Relaxed crystal structures

ScSbS3 (R-3m), relaxed in r2SCAN+rVV10:
{"group": "R-3m", "cell": {"a": 3.807, "c": 54.886}, "sites": [["S", "6c", 0, 0, 0.3614], ["Sc", "6c", 0, 0, 0.0493], ["S", "6c", 0, 0, 0.7462], ["Sb", "6c", 0, 0, 0.4471], ["S", "6c", 0, 0, 0.1401]]}
